Relaxed structures from a DFT study of a vacancy of N at the 180° domain wall on (10-10) in wurtzite AlN

They can include metastable forms and reference structures, such as a clean host or a free molecule. Learned potentials proposed many of the starting structures, and made any amorphous part.

The defect with the wall at one place (Al108N107, charge +1), relaxed in r2SCAN+rVV10:
215
Lattice="9.6921 0 0 0 9.6836 0 0.0002 1.6141 25.2301" pbc="T T T"
N 2.704 2.332 0.969
Al 4.639 2.333 0.977
N 7.549 2.332 0.969
Al 9.484 2.332 0.977
N 2.704 5.56 0.969
Al 4.639 5.56 0.977
N 7.55 5.56 0.969
Al 9.485 5.56 0.977
N 2.704 8.788 0.969
Al 4.639 8.788 0.977
N 7.549 8.788 0.969
Al 9.484 8.788 0.977
N 0.296 0.718 1.89
Al 2.197 0.719 1.877
N 5.141 0.719 1.89
Al 7.043 0.719 1.877
N 0.295 3.946 1.89
Al 2.197 3.946 1.877
N 5.141 3.946 1.89
Al 7.043 3.946 1.877
N 0.295 7.174 1.89
Al 2.197 7.174 1.877
N 5.141 7.174 1.89
Al 7.043 7.174 1.877
Al 9.466 7.174 3.75
N 2.715 0.718 3.75
Al 4.62 0.718 3.751
N 7.561 0.718 3.75
Al 9.465 0.718 3.75
N 2.715 3.946 3.75
Al 4.62 3.946 3.751
N 7.561 3.946 3.75
Al 9.466 3.946 3.75
N 2.715 7.174 3.75
Al 4.62 7.174 3.751
N 7.561 7.174 3.75
N 0.293 2.332 4.683
Al 2.2 2.332 4.673
N 5.139 2.332 4.684
Al 7.045 2.332 4.673
N 0.293 5.56 4.681
Al 2.2 5.56 4.673
N 5.139 5.56 4.684
Al 7.045 5.56 4.673
N 0.293 8.788 4.683
Al 2.2 8.788 4.673
N 5.139 8.788 4.684
Al 7.045 8.788 4.673
N 2.716 2.332 6.546
Al 4.622 2.332 6.539
N 7.562 2.332 6.546
Al 9.468 2.333 6.537
N 2.717 5.56 6.546
Al 4.622 5.56 6.539
N 7.562 5.56 6.547
Al 9.468 5.56 6.534
N 2.716 8.788 6.546
Al 4.622 8.788 6.539
N 7.562 8.788 6.546
Al 9.468 8.788 6.537
N 0.294 0.718 7.478
Al 2.2 0.718 7.463
N 5.139 0.718 7.481
Al 7.044 0.718 7.463
N 0.294 3.947 7.475
Al 2.201 3.947 7.466
N 5.139 3.946 7.48
Al 7.043 3.946 7.466
N 0.294 7.173 7.475
Al 2.201 7.173 7.466
N 5.139 7.174 7.48
Al 7.044 7.174 7.466
N 2.717 0.718 9.341
Al 4.624 0.718 9.333
N 7.563 0.718 9.341
Al 9.466 0.718 9.324
N 2.717 3.946 9.343
Al 4.624 3.949 9.333
N 7.563 3.945 9.344
Al 9.467 3.956 9.321
N 2.717 7.175 9.343
Al 4.624 7.171 9.333
N 7.563 7.175 9.344
Al 9.467 7.164 9.321
Al 2.204 2.332 10.25
Al 2.203 8.788 10.249
N 0.298 2.334 10.263
N 5.138 2.332 10.28
Al 7.041 2.33 10.253
N 0.294 5.56 10.273
Al 2.201 5.56 10.262
N 5.138 5.56 10.274
Al 7.04 5.56 10.262
N 0.298 8.786 10.263
N 5.138 8.788 10.28
Al 7.041 8.79 10.253
N 2.702 2.329 12.138
Al 4.622 2.339 12.135
N 7.585 2.321 12.14
Al 9.472 2.403 12.091
N 2.721 5.56 12.136
Al 4.625 5.56 12.136
N 7.566 5.56 12.136
Al 9.464 5.56 12.13
Al 9.473 8.719 12.092
N 2.703 8.79 12.137
Al 4.623 8.781 12.135
N 7.586 8.799 12.14
Al 7.049 10.402 13.047
N 5.127 3.942 13.051
N 0.287 3.952 13.054
Al 2.224 3.956 13.055
Al 7.061 3.95 13.055
N 0.287 7.169 13.054
Al 2.224 7.165 13.055
N 5.128 7.178 13.051
Al 7.062 7.17 13.055
Al 2.311 10.401 13.058
N 5.106 10.402 13.057
N 2.311 3.948 14.983
Al 5.223 3.947 14.993
N 7.16 3.946 14.982
Al 0.378 3.952 14.998
Al 0.377 7.168 14.998
N 2.31 7.173 14.982
Al 5.224 7.173 14.993
N 7.16 7.175 14.982
N 2.283 10.402 14.963
Al 5.235 10.402 15.001
N 7.171 10.402 14.975
Al 0.387 10.401 15.1
Al 2.821 2.349 15.905
N 4.718 2.327 15.898
Al 7.658 2.338 15.903
N 9.564 2.338 15.912
Al 2.821 5.56 15.904
N 4.721 5.561 15.899
Al 7.663 5.56 15.902
N 9.566 5.56 15.902
Al 2.821 8.77 15.905
N 4.718 8.793 15.898
Al 7.658 8.782 15.903
N 9.564 8.782 15.912
Al 0.397 2.338 17.797
N 2.3 2.332 17.759
Al 5.243 2.332 17.779
N 7.147 2.332 17.76
Al 0.397 5.56 17.779
N 2.301 5.561 17.762
Al 5.244 5.561 17.776
N 7.147 5.56 17.762
Al 0.397 8.783 17.797
N 2.3 8.79 17.758
Al 5.243 8.789 17.78
N 7.147 8.788 17.76
Al 2.819 3.949 18.703
N 4.724 3.946 18.693
Al 7.661 3.948 18.702
N 9.569 3.949 18.698
Al 2.819 7.172 18.702
N 4.724 7.175 18.693
Al 7.661 7.173 18.702
N 9.569 7.172 18.698
Al 2.82 10.402 18.703
N 4.724 10.402 18.694
Al 7.661 10.402 18.702
N 9.569 10.402 18.696
Al 0.395 3.948 20.573
N 2.301 3.946 20.557
Al 5.241 3.947 20.569
N 7.147 3.947 20.557
Al 0.395 7.173 20.573
N 2.301 7.175 20.557
Al 5.241 7.175 20.569
N 7.147 7.175 20.557
Al 0.394 10.402 20.573
N 2.301 10.402 20.556
Al 5.241 10.402 20.57
N 7.148 10.402 20.557
Al 2.821 2.333 21.491
N 4.725 2.333 21.49
Al 7.666 2.333 21.491
N 9.571 2.333 21.491
Al 2.821 5.561 21.491
N 4.724 5.561 21.49
Al 7.666 5.56 21.492
N 9.57 5.561 21.492
Al 2.821 8.788 21.491
N 4.725 8.788 21.49
Al 7.666 8.788 21.491
N 9.571 8.788 21.491
Al 0.397 2.333 23.367
N 2.298 2.333 23.35
Al 5.243 2.333 23.366
N 7.144 2.333 23.35
Al 0.397 5.561 23.367
N 2.299 5.561 23.35
Al 5.243 5.561 23.366
N 7.144 5.561 23.351
Al 0.397 8.788 23.366
N 2.298 8.788 23.35
Al 5.243 8.788 23.366
N 7.144 8.788 23.35
Al 2.802 3.947 24.266
N 4.736 3.947 24.271
Al 7.647 3.947 24.266
N 9.582 3.946 24.271
Al 2.801 7.174 24.266
N 4.736 7.175 24.271
Al 7.647 7.174 24.266
N 9.582 7.175 24.272
Al 2.802 10.402 24.266
N 4.737 10.402 24.271
Al 7.647 10.402 24.266
N 9.582 10.402 24.271

The defect with the wall at one place (Al108N107, charge +1), relaxed in r2SCAN+rVV10:
215
Lattice="9.6921 0 0 0 9.6836 0 0.0002 1.6141 25.2301" pbc="T T T"
N 2.705 2.332 0.969
Al 4.639 2.332 0.977
N 7.55 2.332 0.969
Al 9.485 2.332 0.977
N 2.704 5.56 0.969
Al 4.639 5.56 0.977
N 7.55 5.56 0.969
Al 9.485 5.56 0.977
N 2.704 8.788 0.969
Al 4.639 8.788 0.977
N 7.55 8.788 0.969
Al 9.485 8.788 0.977
N 0.296 0.718 1.89
Al 2.198 0.718 1.876
N 5.142 0.718 1.89
Al 7.044 0.718 1.876
N 0.296 3.946 1.889
Al 2.198 3.946 1.876
N 5.142 3.946 1.89
Al 7.044 3.946 1.876
N 0.296 7.174 1.889
Al 2.198 7.174 1.876
N 5.142 7.174 1.89
Al 7.044 7.174 1.876
N 2.716 0.718 3.75
N 7.561 0.718 3.75
Al 9.466 0.718 3.75
N 2.716 3.946 3.749
N 7.562 3.946 3.75
Al 9.466 3.946 3.749
N 2.716 7.174 3.749
N 7.562 7.174 3.75
Al 9.466 7.174 3.749
Al 4.62 0.718 3.751
Al 4.62 3.946 3.751
Al 4.62 7.174 3.751
N 0.293 2.332 4.682
Al 2.2 2.332 4.672
N 5.138 2.332 4.683
Al 7.045 2.332 4.673
N 0.293 5.56 4.68
Al 2.2 5.56 4.672
N 5.139 5.56 4.683
Al 7.045 5.56 4.673
N 0.293 8.788 4.682
Al 2.2 8.788 4.672
N 5.138 8.788 4.683
Al 7.045 8.788 4.673
N 2.715 2.332 6.545
Al 4.621 2.332 6.538
N 7.562 2.332 6.546
Al 9.467 2.332 6.535
N 2.716 5.56 6.545
Al 4.622 5.56 6.538
N 7.561 5.56 6.546
Al 9.467 5.56 6.532
N 2.715 8.788 6.545
Al 4.621 8.788 6.538
N 7.562 8.788 6.546
Al 9.467 8.787 6.535
N 0.293 0.718 7.477
Al 2.199 0.718 7.463
N 5.138 0.718 7.48
Al 7.043 0.718 7.463
N 0.294 3.947 7.473
Al 2.201 3.947 7.465
N 5.138 3.945 7.479
Al 7.042 3.946 7.465
N 0.293 7.172 7.473
Al 2.201 7.173 7.465
N 5.138 7.174 7.48
Al 7.042 7.174 7.465
N 2.715 0.718 9.34
Al 4.622 0.718 9.332
N 7.561 0.718 9.341
Al 9.464 0.718 9.322
N 2.716 3.946 9.342
Al 4.622 3.949 9.332
N 7.561 3.945 9.343
Al 9.465 3.957 9.316
N 2.716 7.174 9.342
Al 4.622 7.171 9.332
N 7.561 7.175 9.343
Al 9.465 7.163 9.316
N 0.297 2.336 10.258
Al 2.205 2.332 10.252
N 5.135 2.331 10.28
Al 7.04 2.329 10.257
N 0.292 5.56 10.272
Al 2.201 5.56 10.265
N 5.137 5.56 10.273
Al 7.04 5.56 10.265
N 0.297 8.783 10.258
Al 2.205 8.787 10.252
N 5.135 8.788 10.281
Al 7.04 8.79 10.257
N 2.693 2.326 12.139
Al 4.618 2.332 12.134
N 7.585 2.324 12.141
Al 9.469 2.421 12.078
N 2.716 5.56 12.137
Al 4.623 5.56 12.13
N 7.56 5.56 12.139
Al 9.464 5.56 12.125
Al 9.469 8.7 12.079
N 2.693 8.793 12.139
Al 4.618 8.788 12.134
N 7.585 8.796 12.141
N 5.134 3.94 13.065
N 0.297 3.954 13.071
Al 2.204 3.955 13.071
Al 7.037 3.95 13.071
N 0.297 7.165 13.071
Al 2.204 7.165 13.071
N 5.134 7.179 13.065
Al 7.037 7.169 13.071
Al 2.22 10.402 13.062
N 5.137 10.402 13.069
Al 7.045 10.402 13.064
N 2.716 3.947 14.929
Al 4.619 3.948 14.942
N 7.563 3.946 14.928
Al 9.462 3.953 14.948
N 2.716 7.173 14.929
Al 4.619 7.172 14.942
N 7.563 7.174 14.928
Al 9.462 7.167 14.948
N 2.694 10.402 14.921
Al 4.613 10.402 14.94
N 7.583 10.402 14.924
Al 9.452 10.401 15.085
N 5.119 2.327 15.845
N 0.281 5.56 15.848
N 5.126 5.56 15.846
N 5.119 8.793 15.845
N 0.287 2.343 15.862
Al 2.224 2.343 15.857
Al 7.05 2.343 15.85
Al 2.217 5.56 15.853
Al 7.059 5.56 15.851
N 0.286 8.777 15.862
Al 2.224 8.777 15.857
Al 7.049 8.777 15.85
Al 0.389 2.338 17.817
N 2.319 2.333 17.779
Al 5.223 2.331 17.797
N 7.159 2.332 17.771
Al 0.379 5.56 17.797
N 2.314 5.56 17.777
Al 5.226 5.56 17.794
N 7.161 5.56 17.775
Al 0.389 8.782 17.817
N 2.319 8.788 17.779
Al 5.223 8.789 17.797
N 7.159 8.788 17.771
Al 2.824 3.949 18.699
N 4.724 3.946 18.697
Al 7.665 3.946 18.695
N 9.568 3.948 18.702
Al 2.824 7.17 18.699
N 4.724 7.174 18.697
Al 7.665 7.173 18.695
N 9.568 7.172 18.702
Al 2.825 10.402 18.701
N 4.724 10.402 18.699
Al 7.664 10.402 18.694
N 9.569 10.402 18.698
Al 0.399 3.948 20.577
N 2.304 3.946 20.558
Al 5.245 3.946 20.573
N 7.15 3.946 20.556
Al 0.399 7.172 20.577
N 2.304 7.174 20.558
Al 5.245 7.174 20.573
N 7.15 7.174 20.556
Al 0.398 10.402 20.578
N 2.303 10.402 20.558
Al 5.246 10.402 20.575
N 7.151 10.402 20.555
Al 2.822 2.333 21.491
N 4.727 2.332 21.491
Al 7.668 2.333 21.49
N 9.572 2.332 21.492
Al 2.823 5.56 21.491
N 4.727 5.56 21.491
Al 7.667 5.56 21.49
N 9.572 5.56 21.493
Al 2.822 8.787 21.491
N 4.727 8.788 21.491
Al 7.668 8.787 21.489
N 9.573 8.787 21.492
N 7.146 2.332 23.35
N 7.146 8.788 23.35
Al 0.399 2.332 23.367
N 2.3 2.332 23.35
Al 5.245 2.332 23.367
Al 0.399 5.56 23.368
N 2.3 5.56 23.351
Al 5.245 5.56 23.367
N 7.146 5.56 23.35
Al 0.399 8.788 23.367
N 2.3 8.788 23.351
Al 5.245 8.788 23.367
Al 2.803 3.946 24.266
N 4.738 3.946 24.272
Al 7.649 3.946 24.265
N 9.584 3.946 24.272
Al 2.803 7.174 24.265
N 4.738 7.174 24.272
Al 7.649 7.174 24.265
N 9.584 7.174 24.272
Al 2.803 10.402 24.265
N 4.738 10.402 24.271
Al 7.649 10.402 24.265
N 9.583 10.402 24.271
